Relaxed point defects in Y2Ge2O7 (P41212)

Each is one defect in a periodic cell, named by the atoms that it adds and removes. Nearby atoms may have rearranged, and its site needn't be the most stable one. Unless it was free, the lattice is the bulk crystal's, which may come from another functional.

Ge in place of one O atom (Ge17O55Y16, charge -4), loosely relaxed in r2SCAN:
88
Lattice="6.8138 6.8138 0 -6.8138 6.8138 0 0 0 12.411" pbc="T T T"
O 2.045 8.976 0.05
O -4.569 5.295 0.449
O 2.217 5.764 0.521
O -0.444 11.427 0.805
O -0.489 4.562 0.907
Ge 0.766 12.767 1.281
Ge 0.704 5.798 1.419
Y 4.317 5.865 1.429
Y -2.585 5.875 1.459
O -0.459 7.103 1.482
Ge -4.023 9.324 1.627
Y -0.883 2.44 1.724
Y -0.8 9.312 1.724
Ge 2.75 9.277 1.659
O 6.178 7.02 1.766
O -2.865 3.715 1.889
O 3.772 7.945 2.27
O -2.851 7.961 2.338
O -2.735 10.583 2.268
O 1.257 9.328 2.603
O 1.289 2.579 2.712
O -5.347 5.654 2.966
O 1.408 5.59 3.057
O -2.322 5.632 3.71
O 4.392 5.758 3.683
O -1.096 2.974 4.075
O -1.028 9.803 4.062
Ge -2.423 10.924 4.306
Y -2.362 7.742 4.539
Ge -2.352 4.126 4.599
Ge -5.749 6.155 4.633
Y 4.447 7.727 4.574
O -0.192 0.56 4.707
Ge 1.079 6.181 4.698
O -0.189 7.386 4.697
O -3.594 9.678 4.739
O 3.188 9.74 4.694
Y 1.036 2.566 4.807
Y 1.022 9.398 4.842
O -4.462 7.24 5.266
O 2.323 7.293 5.358
O 0.984 4.7 5.619
O 1.011 11.505 5.61
O 4.68 4.801 6.021
O -2.039 4.75 6.249
O -2.14 7.791 6.828
O 4.629 7.81 6.826
O 0.377 2.357 7.094
O 0.449 9.145 7.113
Y -4.301 7.804 7.517
O 2.795 3.186 7.599
Ge 4.051 4.411 7.619
O -6.324 6.623 7.554
Y 2.548 7.81 7.676
Ge -0.693 1.083 7.756
O 0.542 6.623 7.769
Ge -0.666 7.9 7.764
O 2.867 9.98 7.754
Ge -2.746 4.437 7.866
Y 0.828 4.431 7.866
Y 0.818 11.284 7.97
O -3.918 5.696 8.351
O 2.986 5.676 8.354
O -1.325 11.02 8.596
O -1.253 4.468 8.782
O -1.221 1.478 9.402
O -1.203 8.191 9.426
O -4.166 8.017 9.631
O 2.597 7.949 9.913
O 1.113 3.852 10.033
O 1.06 10.323 10.106
O 0.216 12.738 10.248
O -3.222 3.997 10.564
Ge 2.285 2.577 10.726
Y 2.5 5.835 10.704
Y -4.433 5.959 10.684
O 3.589 3.802 10.826
Ge 2.47 9.473 10.797
Y -1.005 10.982 10.873
Y -1.027 4.062 11.016
O 0.29 6.24 10.982
Ge -0.981 7.446 11.043
Ge 5.979 7.466 11.041
O 4.641 6.218 11.471
O -2.295 6.349 11.566
O -1.015 8.954 11.949
O -1.776 2.219 12.003
Ge 1.08 1.473 12.401

Ge in place of one O atom (Ge17O55Y16, charge +3, atomic moments summing to 0.8 μB), loosely relaxed in r2SCAN:
88
Lattice="6.8138 6.8138 0 -6.8138 6.8138 0 0 0 12.411" pbc="T T T"
O 2.164 5.812 0.517
O -4.689 5.814 0.576
O -0.463 4.497 0.912
O -0.469 11.337 0.895
O -0.535 7.109 1.09
Ge 0.65 5.801 1.376
Y 4.264 5.822 1.423
O -2.909 3.583 1.481
Y -2.67 5.739 1.512
Ge 2.712 9.114 1.527
Ge 0.659 12.576 1.524
O 6.275 7.028 1.613
Ge -4.102 9.201 1.616
O -2.908 10.476 1.636
Y -0.855 2.386 1.728
Y -0.891 9.315 1.733
O -2.968 7.917 2.193
O 3.83 7.905 2.221
O 1.24 9.162 2.495
O 1.24 2.422 2.564
O 1.165 5.615 3.065
O 1.318 12.163 3.149
O -2.398 5.599 3.728
O 4.355 5.591 3.654
O -1.073 3.011 4.003
O -1.093 9.778 4.01
Y -2.542 7.746 4.43
Y 4.442 7.682 4.482
O -3.671 9.758 4.586
Ge -2.366 10.923 4.577
O -0.208 0.547 4.653
Ge -2.288 4.129 4.683
Ge -5.777 6.141 4.737
Ge 1.099 6.145 4.728
Y 1.105 9.543 4.677
Y 0.993 2.557 4.773
O 3.256 9.738 4.756
O -0.275 7.306 4.977
O -4.514 7.275 5.312
O 2.325 7.284 5.306
O 1.01 4.713 5.72
O 1.027 11.497 5.707
O -2.007 11.567 6.197
O -1.902 4.785 6.312
O -2.232 8.127 6.626
O 4.739 7.79 6.718
Ge -0.554 7.701 6.827
O 0.652 9.03 6.947
O 0.482 2.272 7.107
Y -4.231 7.809 7.641
Y 2.752 7.912 7.567
Ge -0.634 0.995 7.706
O 2.931 3.165 7.833
Ge 4.122 4.455 7.805
O -6.247 6.554 7.766
Y 1.015 4.224 7.889
Ge -2.667 4.549 7.906
O 3.02 10.037 7.877
Y 0.862 11.184 7.904
O 2.916 5.721 8.312
O -3.826 5.762 8.444
O -1.229 11.201 8.757
O -1.138 4.815 8.862
Ge -0.198 6.586 9.049
O -1.341 1.409 9.304
O -1.355 7.782 9.643
O 2.292 8.004 9.748
O -4.392 8.045 9.863
O 1.063 3.82 10.188
O 1.083 10.645 10.192
O -3.161 3.855 10.663
Y 2.486 5.941 10.727
Ge 2.349 9.495 10.699
Ge 2.371 2.72 10.782
O 3.612 3.962 10.773
Y -4.418 5.955 10.75
O 0.187 6.265 10.934
Ge 5.795 7.492 10.92
O 0.228 13.092 10.865
Y -1.011 11.101 10.985
Y -1.043 4.131 11.111
O 4.514 6.384 11.502
Ge -1.127 7.446 11.477
O -2.356 6.19 11.704
O -0.978 2.109 11.919
O -1.183 9.103 11.961
O 2.08 8.761 12.307
O 2.063 2.062 12.406

Ge in place of one O atom (Ge17O55Y16, charge +1, atomic moments summing to 0.7 μB), loosely relaxed in r2SCAN:
88
Lattice="6.8138 6.8138 0 -6.8138 6.8138 0 0 0 12.411" pbc="T T T"
O -4.673 5.795 0.533
O 2.187 5.831 0.576
O -0.455 4.501 0.915
O -0.466 11.334 0.894
Ge 0.65 5.815 1.415
Y 4.271 5.824 1.426
O -0.576 7.079 1.449
O -2.905 3.607 1.542
Y -2.626 5.775 1.464
O 6.277 7.049 1.535
Ge 0.668 12.597 1.466
Ge -4.13 9.219 1.617
Ge 2.708 9.15 1.594
O -2.912 10.474 1.634
Y -0.877 2.41 1.72
Y -0.89 9.283 1.728
O -3.025 7.922 2.182
O 3.833 7.912 2.235
O 1.23 9.189 2.54
O 1.208 2.428 2.559
O 1.229 5.513 3.094
O 1.329 12.248 3.095
O -2.45 5.594 3.678
O 4.388 5.596 3.662
O -1.101 3.025 4.021
O -1.116 9.764 3.986
Y -2.577 7.724 4.395
Y 4.397 7.695 4.516
O -3.704 9.778 4.536
O -0.252 0.565 4.638
Ge -2.374 10.912 4.568
Ge -2.35 4.145 4.669
Ge 1.056 6.118 4.726
Ge -5.82 6.153 4.696
Y 1.057 9.49 4.738
O 3.213 9.723 4.655
Y 0.969 2.572 4.78
O -0.313 7.28 4.913
O -4.562 7.281 5.287
O 2.284 7.262 5.313
O 0.945 11.501 5.643
O 0.983 4.702 5.749
O -2.02 11.526 6.199
O -2.077 4.864 6.267
O -2.302 8.163 6.529
Ge -0.655 7.605 6.791
O 4.688 7.785 6.764
O 0.518 9.004 6.897
O 0.486 2.257 7.089
Y -4.198 7.712 7.622
Y 2.645 7.867 7.615
Ge -0.647 1.005 7.708
O 2.77 9.994 7.691
Ge 4.15 4.384 7.821
O -6.266 6.545 7.755
O 2.95 3.099 7.867
Y 1.052 4.203 7.924
Ge -2.626 4.314 7.948
Y 0.863 11.149 7.856
O 2.994 5.664 8.338
O -3.794 5.655 8.441
O -1.204 11.135 8.772
O -0.951 5.011 8.884
Ge 0.016 6.634 8.901
O -1.241 1.45 9.334
O -1.181 7.857 9.517
O 2.549 8.041 9.844
O -4.312 8.032 9.864
O 1.112 3.807 10.212
O 1.115 10.627 10.203
O -3.126 3.904 10.749
Y -4.392 5.931 10.7
Y 2.435 5.954 10.737
Ge 2.414 2.706 10.787
O 3.638 3.962 10.825
Ge 2.406 9.524 10.767
Ge 5.8 7.509 10.947
O 0.241 13.103 10.888
Y -0.982 11.099 10.992
Y -0.975 4.226 11.071
O 0.233 6.319 11.214
Ge -1.111 7.485 11.279
O 4.522 6.378 11.505
O -2.36 6.295 11.666
O -0.994 2.156 11.91
O -1.158 9.071 11.967
O 2.046 2.068 12.406
O 2.046 8.845 12.379

Ge in place of one O atom (Ge17O55Y16, charge +5, atomic moments summing to 0.8 μB), loosely relaxed in r2SCAN:
88
Lattice="6.8138 6.8138 0 -6.8138 6.8138 0 0 0 12.411" pbc="T T T"
Ge 0.959 0.961 0.005
O 2.167 5.854 0.558
O -4.74 6.19 0.55
O -0.466 4.507 0.876
O -0.397 11.325 0.916
O -0.251 0.325 1.338
Y 4.214 5.843 1.378
Y -2.518 5.886 1.429
O -2.992 3.71 1.516
Ge 0.691 5.743 1.496
O -0.517 7.005 1.547
O -2.827 10.47 1.493
Ge 2.695 9.174 1.606
Ge 0.72 12.453 1.646
Y -0.809 9.156 1.676
Y -1.009 2.568 1.797
O 3.924 7.964 2.164
O 1.208 2.351 2.308
O -2.882 7.946 2.333
Ge -3.886 9.409 2.356
O 1.248 9.223 2.579
O 1.35 5.333 3.103
O -5.336 5.409 3.182
O -2.409 5.542 3.629
O 4.514 5.593 3.597
O -1.112 2.99 3.998
O -1.123 9.715 4.008
O -3.736 9.829 4.17
Y 4.39 7.677 4.528
Ge -2.312 10.92 4.507
O -0.208 0.543 4.555
Ge -2.396 4.101 4.612
Y -2.302 7.534 4.58
Ge 1.099 6.087 4.715
O -0.169 7.292 4.691
O 3.184 9.687 4.674
Y 0.913 2.556 4.8
Ge -5.764 6.157 4.77
Y 0.999 9.351 4.811
O 2.343 7.224 5.304
O -4.506 7.31 5.337
O 1.08 4.609 5.667
O 0.888 11.495 5.68
O 4.499 4.503 6.202
O -2.005 4.812 6.203
O 4.679 7.693 6.73
O -2.205 7.886 6.752
O 0.49 2.311 7.065
O 0.411 9.159 7.097
Ge -0.659 1.051 7.637
Y -4.264 7.728 7.605
Y 2.536 7.811 7.596
O 0.477 6.646 7.72
Ge -0.723 7.918 7.696
O 2.875 9.997 7.733
Ge -2.714 4.419 7.794
Y 0.722 4.512 7.834
O -6.272 6.607 7.848
Ge 4.106 4.506 7.899
Y 0.864 11.205 7.88
O 3.015 3.08 8.233
O -3.824 5.702 8.411
O 2.899 5.69 8.403
O -1.273 4.404 8.778
O -1.221 11.336 8.808
O -1.4 1.48 9.229
O -1.446 8.203 9.316
O 2.415 8.061 9.829
Ge 2.597 2.925 10.047
O 1.134 3.931 10.08
O -4.457 8.019 10.076
O 1.152 10.735 10.244
Y -4.245 5.808 10.613
Y 2.346 6.003 10.737
Ge 5.643 7.53 10.763
Ge 2.364 9.507 10.802
O -3.105 3.825 10.895
O 3.658 3.98 10.914
O 0.194 6.294 10.86
Ge -1.062 7.507 10.915
Y -0.928 4.292 10.978
Y -0.969 11.016 11.026
O -6.482 6.566 11.073
O -2.305 6.352 11.526
O 4.515 6.411 11.491
O -0.629 2.07 11.861
O -0.956 8.977 11.862
O 2.014 8.823 12.409

Ge in place of one O atom (Ge17O55Y16, charge -1, atomic moments summing to 0.6 μB), loosely relaxed in r2SCAN:
88
Lattice="6.8138 6.8138 0 -6.8138 6.8138 0 0 0 12.411" pbc="T T T"
O 2.081 8.898 -0.001
O -4.664 5.546 0.507
O 2.176 5.76 0.476
O -0.442 4.479 0.875
O -0.483 11.296 0.88
Y -2.58 5.819 1.441
Ge 0.691 5.762 1.406
Y 4.226 5.791 1.447
O -0.523 7.024 1.451
Ge 0.672 12.535 1.458
O 6.244 6.968 1.633
Ge 2.74 9.196 1.632
Y -0.831 2.389 1.737
O -2.843 3.629 1.66
Ge -4.054 9.154 1.74
Y -0.859 9.21 1.737
O -2.841 10.447 1.788
O 3.819 7.902 2.241
O -2.869 7.903 2.389
O 1.25 9.27 2.559
O 1.256 2.578 2.72
O 1.461 5.596 3.015
O -5.37 5.518 3.065
O -2.358 5.559 3.657
O 4.384 5.586 3.684
O -1.1 2.929 4.032
O -1.062 9.806 4.031
Y 4.427 7.663 4.538
Ge -2.352 4.078 4.586
O -0.193 7.36 4.632
Y -2.37 7.649 4.582
Ge -2.355 10.906 4.596
O -0.207 0.518 4.688
Ge -5.755 6.126 4.698
Ge 1.077 6.154 4.656
O -3.589 9.668 4.73
O 3.189 9.69 4.65
Y 1.02 2.544 4.841
Y 1.018 9.367 4.792
O -4.483 7.226 5.308
O 2.321 7.258 5.327
O 0.97 4.677 5.584
O 0.999 11.463 5.637
O -2.046 4.773 6.202
O 4.792 4.797 6.203
O -2.136 7.783 6.824
O 4.651 7.813 6.775
O 0.413 2.331 7.098
O 0.444 9.135 7.08
Y -4.27 7.834 7.565
Y 2.552 7.832 7.615
Ge -0.685 1.061 7.714
O 2.857 3.225 7.678
O -6.295 6.607 7.721
Y 0.838 4.444 7.825
Ge -2.734 4.463 7.82
Ge 4.094 4.459 7.811
O 0.547 6.621 7.776
Ge -0.659 7.891 7.751
O 2.879 10.003 7.759
Y 0.853 11.24 7.873
O -3.882 5.714 8.378
O 2.994 5.752 8.378
O -1.252 4.454 8.748
O -1.225 11.198 8.722
O -1.285 1.45 9.349
O -1.216 8.275 9.393
O -4.229 8.069 9.686
O 2.462 8.064 9.851
O 1.093 3.944 10.018
O 1.092 10.633 10.169
O 3.637 3.974 10.616
Ge 2.346 2.759 10.665
Y -4.423 5.985 10.674
Y 2.398 5.955 10.672
O -3.184 3.974 10.752
Ge 2.387 9.554 10.778
O 0.156 13.056 10.775
Y -0.993 4.229 10.964
O 0.211 6.289 10.954
Ge -1.05 7.504 11.002
Ge 5.724 7.486 10.955
Y -1.021 11.037 10.959
O 4.486 6.327 11.528
O -2.334 6.371 11.531
O -1.284 2.149 11.905
O -1.053 8.989 11.932
Ge 1.521 1.53 12.407

Ge in place of one O atom (Ge17O55Y16, charge -3, atomic moments summing to 0.8 μB), loosely relaxed in r2SCAN:
88
Lattice="6.8138 6.8138 0 -6.8138 6.8138 0 0 0 12.411" pbc="T T T"
O 2.084 8.905 0.02
O -4.657 5.384 0.501
O 2.186 5.797 0.504
O -0.503 4.549 0.899
O -0.479 11.34 0.865
Y -2.58 5.828 1.433
Ge 0.685 5.791 1.412
Y 4.272 5.803 1.401
Ge 0.704 12.583 1.442
O -0.503 7.071 1.504
Ge 2.746 9.213 1.642
Y -0.831 2.409 1.678
O 6.242 6.971 1.739
Ge -4.098 9.178 1.678
Y -0.863 9.251 1.716
O -2.855 3.656 1.758
O -2.844 10.471 1.863
O 3.793 7.9 2.266
O -2.887 7.916 2.354
O 1.247 9.297 2.572
O 1.264 2.513 2.757
O 1.399 5.573 3.039
O -5.36 5.55 3.071
O -2.347 5.59 3.677
O 4.355 5.63 3.655
O -1.099 2.949 4.05
O -1.054 9.832 4.022
Y -2.375 7.691 4.54
Y 4.435 7.685 4.536
Ge -2.378 10.93 4.524
Ge -2.349 4.1 4.592
O -0.217 0.522 4.725
Ge -5.761 6.136 4.714
Ge 1.071 6.176 4.676
O -0.196 7.387 4.679
O -3.591 9.686 4.716
O 3.191 9.713 4.673
Y 1.014 2.56 4.844
Y 1.02 9.398 4.811
O -4.474 7.246 5.281
O 2.325 7.28 5.328
O 0.977 4.698 5.6
O 1.016 11.476 5.663
O 4.759 4.838 6.132
O -2.052 4.779 6.225
O -2.137 7.823 6.801
O 4.64 7.843 6.797
O 0.397 2.362 7.101
O 0.457 9.162 7.099
Y -4.289 7.832 7.532
O 2.817 3.229 7.591
O -6.323 6.622 7.568
Y 2.56 7.842 7.647
Ge -0.691 1.092 7.749
Ge 4.07 4.441 7.724
O 0.546 6.639 7.729
Ge -0.661 7.915 7.739
O 2.875 10.012 7.777
Ge -2.744 4.473 7.851
Y 0.827 4.456 7.851
Y 0.836 11.281 7.975
O -3.897 5.73 8.381
O 3.009 5.733 8.371
O -1.288 11.043 8.662
O -1.257 4.466 8.771
O -1.202 1.495 9.398
O -1.237 8.184 9.392
O -4.207 8.094 9.622
O 2.586 8.008 9.876
O 1.131 3.931 9.993
O 1.053 10.39 10.118
O 0.206 12.835 10.366
Ge 2.312 2.692 10.695
O -3.221 4.03 10.708
Y 2.488 5.912 10.701
Y -4.418 6.056 10.724
O 3.62 3.905 10.771
Ge 2.447 9.512 10.792
Y -1.007 11.017 10.922
Y -0.999 4.104 10.992
O 0.277 6.261 10.951
Ge -0.994 7.463 11.013
Ge 5.963 7.498 11.049
O 4.634 6.259 11.519
O -2.29 6.364 11.567
O -1.002 8.961 11.927
O -1.638 2.182 11.965
Ge 1.328 1.534 12.399

Ge in place of one O atom (Ge17O55Y16, charge -5, atomic moments summing to 0.8 μB), loosely relaxed in r2SCAN:
88
Lattice="6.8138 6.8138 0 -6.8138 6.8138 0 0 0 12.411" pbc="T T T"
O 2.086 8.946 0.032
O -4.53 5.18 0.429
O 2.214 5.757 0.504
O -0.531 11.391 0.83
O -0.487 4.555 0.886
Ge 0.729 12.762 1.283
Y -2.622 5.848 1.434
Ge 0.694 5.804 1.388
Y 4.302 5.857 1.459
O -0.469 7.108 1.457
Ge -4.031 9.312 1.617
Y -0.86 2.4 1.705
Y -0.842 9.308 1.734
Ge 2.73 9.295 1.661
O -2.84 3.685 1.925
O 6.078 7.023 1.919
O 3.691 7.932 2.283
O -2.772 10.568 2.317
O -2.864 7.945 2.35
O 1.224 9.354 2.589
O 1.294 2.582 2.719
O -5.373 5.579 3.001
O 1.393 5.602 3.032
O -2.306 5.623 3.69
O 4.326 5.74 3.719
O -1.095 2.954 4.077
O -1.047 9.792 4.081
Ge -2.452 10.904 4.328
Y -2.369 7.72 4.541
Y 4.456 7.721 4.542
Ge -2.354 4.116 4.575
Ge -5.751 6.13 4.652
Ge 1.084 6.185 4.676
O -0.188 7.386 4.695
O 3.182 9.736 4.691
O -0.189 0.54 4.76
Y 1.029 2.54 4.809
Y 1.014 9.409 4.834
O -3.606 9.647 4.78
O -4.458 7.215 5.279
O 2.323 7.299 5.345
O 0.989 4.698 5.591
O 1 11.491 5.654
O 4.678 4.79 6.03
O -2.055 4.757 6.227
O -2.136 7.796 6.829
O 4.638 7.827 6.825
O 0.383 2.369 7.092
O 0.456 9.152 7.114
Y -4.297 7.82 7.538
O 2.799 3.201 7.61
Ge 4.06 4.417 7.634
O -6.317 6.635 7.556
Y 2.551 7.828 7.654
O 2.868 9.996 7.74
Ge -0.685 1.094 7.76
Y 0.841 4.447 7.846
O 0.549 6.634 7.755
Ge -0.66 7.909 7.761
Ge -2.747 4.454 7.857
Y 0.825 11.3 7.999
O 3 5.702 8.333
O -3.908 5.717 8.353
O -1.31 11.016 8.594
O -1.241 4.491 8.75
O -1.169 1.496 9.418
O -1.208 8.187 9.42
O -4.199 8.065 9.644
O 2.624 7.967 9.884
O 1.111 3.934 9.998
O 1.053 10.299 10.111
O 0.228 12.719 10.22
O -3.198 3.985 10.507
Ge 2.281 2.658 10.744
O 3.62 3.866 10.738
Y 2.521 5.868 10.692
Y -4.425 5.982 10.716
Ge 2.485 9.483 10.786
Y -0.997 11 10.895
Y -1.011 4.088 10.991
O 0.315 6.28 10.981
Ge -0.978 7.457 11.043
Ge 6.026 7.464 11.065
O 4.657 6.245 11.485
O -2.265 6.322 11.544
O -1.036 8.961 11.949
O -1.71 2.234 11.984
Ge 1.19 1.384 12.407

Ge in place of one Y atom (Ge17O56Y15, charge +1), loosely relaxed in r2SCAN:
88
Lattice="6.8138 6.8138 0 -6.8138 6.8138 0 0 0 12.411" pbc="T T T"
O -4.742 8.828 0.012
O -4.735 5.683 0.515
O 2.102 5.848 0.57
O -0.565 4.725 0.948
O -0.478 11.197 1.031
Y 4.21 5.747 1.38
Y -2.676 5.788 1.449
Ge 0.581 6.006 1.469
O 6.264 6.99 1.521
Ge 2.696 9.13 1.519
Ge 0.663 12.532 1.542
O -2.904 3.577 1.565
O -0.675 7.36 1.64
Ge -0.715 9.369 1.616
O -2.615 10.106 1.562
Y -0.835 2.447 1.671
Ge -4.073 9.061 1.654
O 3.764 7.853 2.185
O 1.092 9.275 2.336
O -3.39 7.635 2.41
O 1.249 2.642 2.513
O 1.287 5.647 3.06
O 1.379 12.203 3.13
O -2.346 5.504 3.644
O 4.358 5.511 3.576
O -1.043 9.736 3.648
O -1.106 2.89 3.989
Ge -2.316 10.817 4.444
Y -2.406 7.568 4.531
Y 4.412 7.624 4.478
O 3.153 9.652 4.541
O -0.197 0.498 4.621
Ge -2.364 4.026 4.579
O -3.566 9.609 4.57
Ge -5.755 6.098 4.744
Ge 1.016 6.152 4.735
Y 0.982 9.35 4.728
Y 1.023 2.528 4.766
O -0.238 7.374 4.773
O 2.311 7.251 5.305
O -4.493 7.207 5.364
O 0.99 4.641 5.621
O 0.985 11.411 5.644
O -1.94 11.405 6.097
O -2.072 4.722 6.197
O 4.658 7.751 6.708
O -2.145 7.776 6.88
O 0.419 2.31 7.068
O 0.448 9.114 7.075
Y -4.277 7.816 7.628
Y 2.563 7.815 7.586
Ge -0.69 1.033 7.668
O 2.873 3.189 7.714
Ge 4.11 4.432 7.724
O -6.291 6.582 7.709
Ge -2.715 4.462 7.845
Ge -0.663 7.903 7.81
O 2.898 9.999 7.805
Y 0.864 4.412 7.866
O 0.528 6.61 7.881
Y 0.864 11.211 7.87
O 3.002 5.703 8.349
O -3.844 5.724 8.441
O -1.254 11.21 8.717
O -1.228 4.43 8.777
O -1.35 1.36 9.298
O -1.16 8.384 9.502
O -4.406 8.103 9.849
O 2.465 8.061 9.793
O 1.121 3.911 10.214
O 1.115 10.664 10.175
Y -4.424 6 10.728
Y 2.399 6.011 10.716
Ge 2.414 9.554 10.711
Ge 2.361 2.752 10.818
O -3.167 3.987 10.837
O 3.639 3.952 10.936
Ge 5.77 7.52 10.93
Y -0.99 11.068 10.924
O 0.193 13.085 10.885
Y -0.991 4.323 11
O 0.221 6.353 11.08
Ge -1.01 7.593 11.106
O 4.501 6.397 11.538
O -2.352 6.517 11.587
O -0.937 2.203 11.858
O -0.831 9.073 12.118
O 2.15 8.76 12.291

Ge in place of one Y atom (Ge17O56Y15, charge -1), loosely relaxed in r2SCAN:
88
Lattice="6.8138 6.8138 0 -6.8138 6.8138 0 0 0 12.411" pbc="T T T"
O -4.662 5.74 0.525
O 2.161 5.887 0.542
O -0.464 11.31 0.845
O -0.424 4.496 0.875
Y -2.585 5.835 1.44
Y 4.264 5.754 1.433
Ge 0.68 5.779 1.471
O -0.552 7.038 1.468
O 6.308 7.021 1.536
Ge 0.673 12.536 1.475
O -2.869 3.634 1.57
Ge -0.691 9.11 1.551
Ge -4.138 9.153 1.632
Ge 2.753 9.16 1.588
O -3.059 10.493 1.575
Y -0.864 2.39 1.68
O 3.87 7.903 2.212
O -3.261 7.769 2.305
O 1.172 2.474 2.547
O 1.233 9.181 2.468
O 1.34 5.48 3.101
O 1.327 12.201 3.108
O -2.377 5.582 3.665
O 4.389 5.586 3.653
O -1.119 2.951 3.995
O -1.108 9.812 4.261
Y 4.411 7.667 4.516
Y -2.379 7.765 4.452
Ge -2.37 4.093 4.584
O 3.167 9.703 4.608
Ge -2.397 10.946 4.634
O -0.215 0.516 4.686
Ge -5.75 6.128 4.715
Ge 1.035 6.135 4.73
O -0.215 7.354 4.693
Y 0.971 9.385 4.728
O -3.673 9.74 4.651
Y 0.986 2.556 4.764
O 2.316 7.247 5.316
O -4.486 7.261 5.298
O 0.966 4.651 5.661
O 1.025 11.475 5.678
O -2.036 4.714 6.224
O 4.647 4.911 6.231
O -2.165 7.799 6.745
O 4.646 7.852 6.746
O 0.445 2.317 7.09
O 0.451 9.129 7.091
Y -4.254 7.823 7.595
Y 2.543 7.82 7.603
Ge -0.682 1.051 7.674
O -6.286 6.599 7.721
O 0.522 6.595 7.716
Ge -0.684 7.868 7.677
O 2.881 3.196 7.795
Ge -2.719 4.445 7.846
O 2.877 9.999 7.822
Y 0.852 4.415 7.889
Ge 4.078 4.474 7.856
Y 0.86 11.227 7.887
O -3.837 5.727 8.415
O 2.953 5.731 8.461
O -1.231 4.395 8.774
O -1.238 11.205 8.764
O -1.324 8.179 9.326
O 5.456 8.164 9.302
O -4.386 8.056 9.825
O 2.408 8.053 9.824
O 1.105 3.83 10.202
O 1.114 10.671 10.188
Y -4.398 5.979 10.732
Y 2.418 5.968 10.743
Ge 2.39 9.543 10.748
Ge 2.369 2.704 10.796
O 3.644 3.909 10.844
O -3.166 3.953 10.79
O 0.231 6.252 10.855
Ge -0.998 7.493 10.948
Ge 5.777 7.488 10.924
O 0.23 13.096 10.853
Y -0.99 4.256 11.005
Y -0.982 11.059 11.017
O -2.303 6.414 11.534
O 4.516 6.365 11.517
O -0.982 2.157 11.857
O -0.796 8.967 11.892
O -4.758 8.782 12.39
O 2.173 8.815 12.355
